Relaxed surfaces of AcAs (Fm-3m)

Miller indices refer to the conventional cell with roughly a = 6.3 Å. A slab's termination, or an adsorbate's site, needn't be the most stable one. Unless it was free, the lattice is the bulk crystal's, which may come from another functional.

A (100) slab (5 Ac and 5 As atoms), relaxed in r2SCAN:
10
Lattice="4.5563 0 0 0 4.5563 0 0 0 28.687" pbc="T T F"
As 2.278 2.278 7.948
Ac 0 0 7.994
As 0 0 11.12
Ac 2.278 2.278 11.117
Ac 0 0 14.344
As 2.278 2.278 14.344
As 0 0 17.567
Ac 2.278 2.278 17.57
Ac 0 0 20.693
As 2.278 2.278 20.739
